Relaxed structures from a DFT study of AlMe2Cl adsorbed on AlN(0001), with NH2 on three in four of the top Al atoms and NH3 on the rest

They can include metastable forms and reference structures, such as a clean host or a free molecule. Learned potentials proposed many of the starting structures, and made any amorphous part.

A slab (Al49C2ClH42N60), relaxed in r2SCAN+rVV10 with the first 57 atoms held:
154
Lattice="10.7517 0 0 -5.3759 9.3113 0 0 0 33" pbc="T T F"
H 1.787 0.009 5
H -0.886 1.552 5
H 1.786 3.095 5
H 7.163 3.113 5
H 4.49 4.656 5
H 1.787 6.216 5
H 7.163 6.199 5
H -0.885 7.759 5
H 1.787 9.303 5
N 7.169 0.002 6.022
N 4.48 1.552 6.023
N 9.854 1.552 6.022
N 1.793 3.106 6.022
N 7.169 3.103 6.022
N -0.896 4.656 6.023
N 4.478 4.656 6.022
N -3.583 6.209 6.023
N 1.793 6.206 6.022
N -0.897 7.76 6.023
N 4.48 7.759 6.023
N -3.583 9.31 6.023
Al 3.621 0.063 6.587
Al 0.896 1.552 6.617
Al 6.199 1.552 6.587
Al 3.62 3.041 6.587
Al -1.755 3.167 6.587
Al 0.823 4.656 6.587
Al 6.272 4.656 6.617
Al -1.755 6.144 6.587
Al 3.62 6.271 6.587
Al 0.896 7.76 6.617
Al 6.199 7.759 6.587
Al 3.621 9.248 6.587
N 3.584 0 8.482
N 8.96 0 8.482
N 0.896 1.552 8.482
N 6.272 1.552 8.482
N -1.792 3.104 8.482
N 3.584 3.104 8.482
N 0.896 4.656 8.482
N 6.272 4.656 8.482
N -1.792 6.207 8.482
N 3.584 6.207 8.482
N -4.48 7.759 8.482
N 0.896 7.759 8.482
Al 1.792 0 9.07
Al 7.168 0 9.07
Al -0.896 1.552 9.07
Al 4.48 1.552 9.07
Al 1.792 3.104 9.07
Al 7.168 3.104 9.07
Al -0.896 4.656 9.07
Al 4.48 4.656 9.07
Al -3.584 6.207 9.07
Al 1.792 6.207 9.07
Al -0.896 7.759 9.07
Al 4.48 7.759 9.07
N 1.788 0.007 10.946
N 7.164 6.203 10.945
N -0.89 7.757 10.946
N -0.893 1.554 10.951
N 4.481 1.553 10.95
N 1.788 3.102 10.955
N 7.17 3.11 10.953
N -0.896 4.654 10.96
N 4.483 4.654 10.951
N 1.791 6.208 10.952
N 4.476 7.76 10.959
N 1.793 9.305 10.951
Al -1.792 9.307 11.55
Al 8.96 0.008 11.564
Al 0.893 1.554 11.581
Al 6.278 1.552 11.553
Al -1.79 3.099 11.574
Al 3.582 3.106 11.564
Al 0.899 4.659 11.573
Al 6.27 4.657 11.581
Al -1.798 6.211 11.56
Al 3.581 6.2 11.568
Al -4.474 7.76 11.552
Al 0.897 7.755 11.582
N 6.278 1.55 13.426
N 3.581 3.097 13.447
N -1.806 6.213 13.436
N -4.475 7.763 13.425
N -1.794 9.307 13.421
N 8.966 0.013 13.455
N 0.887 1.554 13.464
N -1.784 3.093 13.468
N 0.896 4.663 13.461
N 6.268 4.657 13.459
N 3.586 6.202 13.453
N 0.897 7.755 13.46
Al 4.486 1.542 13.976
Al -0.899 4.668 14.003
Al 4.485 7.762 13.969
Al 1.794 0.003 14.05
Al 7.162 0.003 14.071
Al 9.86 1.542 14.097
Al 1.791 3.107 14.073
Al 7.16 3.101 14.067
Al 4.481 4.644 14.089
Al 1.798 6.216 14.1
Al 7.154 6.212 14.069
Al -0.898 7.762 14.061
N 1.842 0.074 15.89
N 4.517 1.452 15.91
N 1.657 3.122 15.904
N 7.177 3.186 15.915
N 4.468 4.484 15.929
N -1.048 4.833 15.924
N 1.885 6.31 15.945
N 6.987 6.257 15.923
N -0.903 7.679 15.916
N 4.519 7.751 15.9
N 1.691 9.303 15.907
N -0.9 1.751 16.05
H -0.03 2.339 16.07
H 9.095 2.442 16.112
H -1.03 5.864 16.133
H 5.362 0.907 16.179
H 3.661 0.97 16.226
H 6.291 3.601 16.208
H -1.966 4.453 16.203
H 5.361 7.193 16.172
H 1.208 0.715 16.343
H 4.577 2.391 16.308
H 3.608 4.128 16.326
H 6.954 5.333 16.34
H 3.652 7.328 16.25
H -0.087 8.124 16.325
H 1.834 8.357 16.255
H 4.612 8.679 16.302
H 1.559 3.992 16.406
H 2.512 5.681 16.424
H -3.021 6.721 16.432
H -1.685 8.155 16.352
H -3.653 8.527 16.41
H 7.674 0.566 16.475
H 7.231 2.339 16.465
H 2.05 2.445 16.542
H -0.373 4.382 16.54
H 1.056 6.422 16.513
H 4.865 5.164 16.561
Al 9.846 1.413 18.056
H 5.666 8.361 18.351
H 7.248 1.812 18.483
H 1.448 0.363 18.57
C 0.399 0.083 18.694
H 7.646 0.101 18.653
Cl -0.204 3.387 18.738
C 8.039 1.115 18.774
H 0.223 0.056 19.777
H 8.174 1.261 19.853

A slab (Al49C2ClH42N60), relaxed in r2SCAN+rVV10 with the first 57 atoms held:
154
Lattice="10.7517 0 0 -5.3759 9.3113 0 0 0 33" pbc="T T F"
H 1.787 0.009 5
H -0.886 1.552 5
H 1.786 3.095 5
H 7.163 3.113 5
H 4.49 4.656 5
H 1.787 6.216 5
H 7.163 6.199 5
H -0.885 7.759 5
H 1.787 9.303 5
N 7.169 0.002 6.022
N 4.48 1.552 6.023
N 9.854 1.552 6.022
N 1.793 3.106 6.022
N 7.169 3.103 6.022
N -0.896 4.656 6.023
N 4.478 4.656 6.022
N -3.583 6.209 6.023
N 1.793 6.206 6.022
N -0.897 7.76 6.023
N 4.48 7.759 6.023
N -3.583 9.31 6.023
Al 3.621 0.063 6.587
Al 0.896 1.552 6.617
Al 6.199 1.552 6.587
Al 3.62 3.041 6.587
Al -1.755 3.167 6.587
Al 0.823 4.656 6.587
Al 6.272 4.656 6.617
Al -1.755 6.144 6.587
Al 3.62 6.271 6.587
Al 0.896 7.76 6.617
Al 6.199 7.759 6.587
Al 3.621 9.248 6.587
N 3.584 0 8.482
N 8.96 0 8.482
N 0.896 1.552 8.482
N 6.272 1.552 8.482
N -1.792 3.104 8.482
N 3.584 3.104 8.482
N 0.896 4.656 8.482
N 6.272 4.656 8.482
N -1.792 6.207 8.482
N 3.584 6.207 8.482
N -4.48 7.759 8.482
N 0.896 7.759 8.482
Al 1.792 0 9.07
Al 7.168 0 9.07
Al -0.896 1.552 9.07
Al 4.48 1.552 9.07
Al 1.792 3.104 9.07
Al 7.168 3.104 9.07
Al -0.896 4.656 9.07
Al 4.48 4.656 9.07
Al -3.584 6.207 9.07
Al 1.792 6.207 9.07
Al -0.896 7.759 9.07
Al 4.48 7.759 9.07
N -0.892 1.551 10.948
N 1.787 3.102 10.949
N 7.164 3.105 10.949
N 4.485 4.655 10.948
N 1.79 6.21 10.946
N 1.792 9.308 10.947
N 1.791 0.005 10.952
N 4.478 1.552 10.955
N -0.898 4.654 10.958
N 7.167 6.203 10.952
N -0.894 7.76 10.96
N 4.483 7.76 10.953
Al 3.579 0.005 11.561
Al 8.961 0.003 11.563
Al 6.274 1.55 11.565
Al 0.894 1.554 11.584
Al 3.579 3.11 11.564
Al 8.955 3.095 11.565
Al 0.9 4.657 11.565
Al 6.271 4.652 11.583
Al -1.798 6.204 11.559
Al 3.583 6.204 11.559
Al -4.474 7.76 11.566
Al 0.906 7.76 11.569
N 6.271 1.542 13.443
N 3.575 3.107 13.44
N 8.952 3.094 13.444
N 0.893 4.661 13.443
N 3.579 6.206 13.431
N -4.469 7.762 13.447
N 3.587 9.309 13.441
N 3.588 0 13.46
N 0.894 1.554 13.46
N 6.275 4.653 13.459
N -1.791 6.211 13.458
N 0.898 7.761 13.451
Al 4.488 1.568 14.005
Al -0.898 4.643 13.992
Al -0.884 7.761 13.962
Al 4.481 7.752 13.986
Al 1.787 0.01 14.09
Al 9.856 1.542 14.082
Al 1.781 3.111 14.082
Al 7.16 3.099 14.083
Al 4.479 4.657 14.077
Al 1.795 6.201 14.092
Al 7.154 6.204 14.091
Al 1.805 9.307 14.086
N 1.841 0.15 15.924
N 9.895 1.45 15.94
N 4.387 1.695 15.933
N 7.205 3.114 15.943
N 1.641 3.164 15.933
N -0.935 4.532 15.928
N 4.468 4.585 15.931
N 1.878 6.204 15.929
N 7.051 6.182 15.936
N 4.54 7.706 15.921
N 1.933 9.256 15.899
H 3.486 1.268 16.202
H 4.366 2.721 16.154
H -1.792 4.013 16.202
H -0.079 4.003 16.199
H 5.394 7.192 16.201
Cl -0.884 7.787 16.245
H -0.078 1.979 16.318
H 1.8 2.237 16.32
H 7.203 2.153 16.281
H 3.643 5.076 16.277
H 5.248 5.104 16.323
H 1.671 7.125 16.301
H 3.71 7.221 16.279
H 4.565 8.672 16.27
H 8.159 0.218 16.366
H 0.959 0.329 16.388
H 9.084 1.858 16.389
H 6.378 3.525 16.363
H 2.296 3.767 16.413
H 7.263 5.287 16.364
H -0.932 5.439 16.388
H -3.145 6.862 16.434
H 5.106 1.265 16.516
H 1.383 5.532 16.494
H -3.035 8.789 16.484
H 1.192 9.223 16.583
N 5.623 0.594 18.671
H 1.469 6.805 18.746
H 2.377 0.031 18.807
H 0.011 5.821 18.834
H -3.103 7.582 18.776
Al -0.62 8.325 18.811
H 6.609 0.688 18.868
H 5.172 1.47 18.896
C 0.471 6.748 19.192
C -2.538 8.425 19.186
H 0.613 6.625 20.271
H -2.71 8.412 20.268

A slab (Al48H36N60), relaxed in r2SCAN+rVV10 with the first 57 atoms held:
144
Lattice="10.7517 0 0 -5.3759 9.3113 0 0 0 29" pbc="T T F"
H 1.787 0.009 5
H -0.886 1.552 5
H 1.786 3.095 5
H 7.163 3.113 5
H 4.49 4.656 5
H 1.787 6.216 5
H 7.163 6.199 5
H -0.885 7.759 5
H 1.787 9.303 5
N 7.169 0.002 6.022
N 4.48 1.552 6.023
N 9.854 1.552 6.022
N 1.793 3.106 6.022
N 7.169 3.103 6.022
N -0.896 4.656 6.023
N 4.478 4.656 6.022
N -3.583 6.209 6.023
N 1.793 6.206 6.022
N -0.897 7.76 6.023
N 4.48 7.759 6.023
N -3.583 9.31 6.023
Al 3.621 0.063 6.587
Al 0.896 1.552 6.617
Al 6.199 1.552 6.587
Al 3.62 3.041 6.587
Al -1.755 3.167 6.587
Al 0.823 4.656 6.587
Al 6.272 4.656 6.617
Al -1.755 6.144 6.587
Al 3.62 6.271 6.587
Al 0.896 7.76 6.617
Al 6.199 7.759 6.587
Al 3.621 9.248 6.587
N 3.584 0 8.482
N 8.96 0 8.482
N 0.896 1.552 8.482
N 6.272 1.552 8.482
N -1.792 3.104 8.482
N 3.584 3.104 8.482
N 0.896 4.656 8.482
N 6.272 4.656 8.482
N -1.792 6.207 8.482
N 3.584 6.207 8.482
N -4.48 7.759 8.482
N 0.896 7.759 8.482
Al 1.792 0 9.07
Al 7.168 0 9.07
Al -0.896 1.552 9.07
Al 4.48 1.552 9.07
Al 1.792 3.104 9.07
Al 7.168 3.104 9.07
Al -0.896 4.656 9.07
Al 4.48 4.656 9.07
Al -3.584 6.207 9.07
Al 1.792 6.207 9.07
Al -0.896 7.759 9.07
Al 4.48 7.759 9.07
N 1.791 0.006 10.948
N -0.889 1.552 10.947
N 7.165 3.11 10.947
N 7.164 6.204 10.948
N -0.89 7.758 10.948
N 1.789 9.306 10.947
N 4.478 1.553 10.957
N 1.79 3.103 10.954
N -0.894 4.657 10.957
N 4.482 4.654 10.954
N 1.792 6.21 10.954
N 4.48 7.757 10.957
Al 8.957 0.005 11.556
Al 0.898 1.553 11.583
Al 6.277 1.552 11.555
Al 3.58 3.107 11.571
Al 8.957 3.099 11.555
Al 0.901 4.658 11.571
Al 6.27 4.657 11.583
Al -1.797 6.212 11.559
Al 3.584 6.202 11.571
Al -4.473 7.762 11.559
Al 0.896 7.757 11.583
Al -1.793 9.304 11.559
N 8.958 0.007 13.431
N 6.279 1.551 13.431
N 8.956 3.098 13.431
N -1.803 6.211 13.438
N -4.471 7.767 13.438
N -1.789 9.3 13.438
N 0.9 1.554 13.463
N 3.578 3.1 13.46
N 0.896 4.663 13.46
N 6.269 4.657 13.463
N 3.591 6.204 13.46
N 0.897 7.755 13.463
Al 4.488 1.542 13.975
Al -0.908 4.654 13.976
Al 4.485 7.772 13.975
Al 1.8 0.008 14.073
Al 7.169 0.002 14.069
Al 9.854 1.552 14.07
Al 1.781 3.106 14.091
Al 7.17 3.102 14.069
Al 4.483 4.645 14.092
Al 1.8 6.216 14.091
Al 7.158 6.21 14.073
Al -0.893 7.749 14.073
N 7.107 0.001 15.929
N 1.883 0.081 15.934
N -0.863 1.498 15.93
N 4.529 1.456 15.912
N 1.652 3.149 15.938
N 7.201 3.156 15.929
N 4.513 4.512 15.939
N -1.003 4.664 15.913
N 7.052 6.242 15.934
N 1.901 6.307 15.938
N -0.868 7.641 15.934
N 4.541 7.847 15.912
H 5.374 0.919 16.188
H 3.664 0.982 16.226
H -0.064 2.059 16.229
H 6.316 3.567 16.229
H -1.889 4.198 16.19
H -0.982 5.65 16.226
H 5.384 7.334 16.226
H 1.819 8.34 16.228
H 4.583 8.847 16.19
H 1.089 0.575 16.33
H 4.59 2.401 16.295
H -0.214 4.14 16.297
H 7.025 5.307 16.326
H 3.693 7.427 16.296
H -0.044 8.082 16.328
H 7.886 0.459 16.386
H 9.102 1.941 16.39
H 7.209 2.252 16.384
H 1.778 4.044 16.391
H 3.679 4.178 16.4
H 2.609 5.754 16.399
H -2.892 6.659 16.382
H -1.633 8.134 16.381
H -3.538 8.483 16.381
H 2.033 2.419 16.525
H 4.965 5.205 16.52
H 1.077 6.351 16.521

The free adsorbate (AlC2ClH6), relaxed in r2SCAN+rVV10:
10
AlC2ClH6
Al 0.199 0.55 -0.021
C 1.535 -0.852 -0.008
H 1.956 -0.963 0.997
H 2.373 -0.62 -0.668
H 1.13 -1.824 -0.295
C -1.724 0.316 0.016
H -2.024 -0.722 0.168
H -2.169 0.654 -0.925
H -2.181 0.921 0.803
Cl 0.906 2.54 -0.067
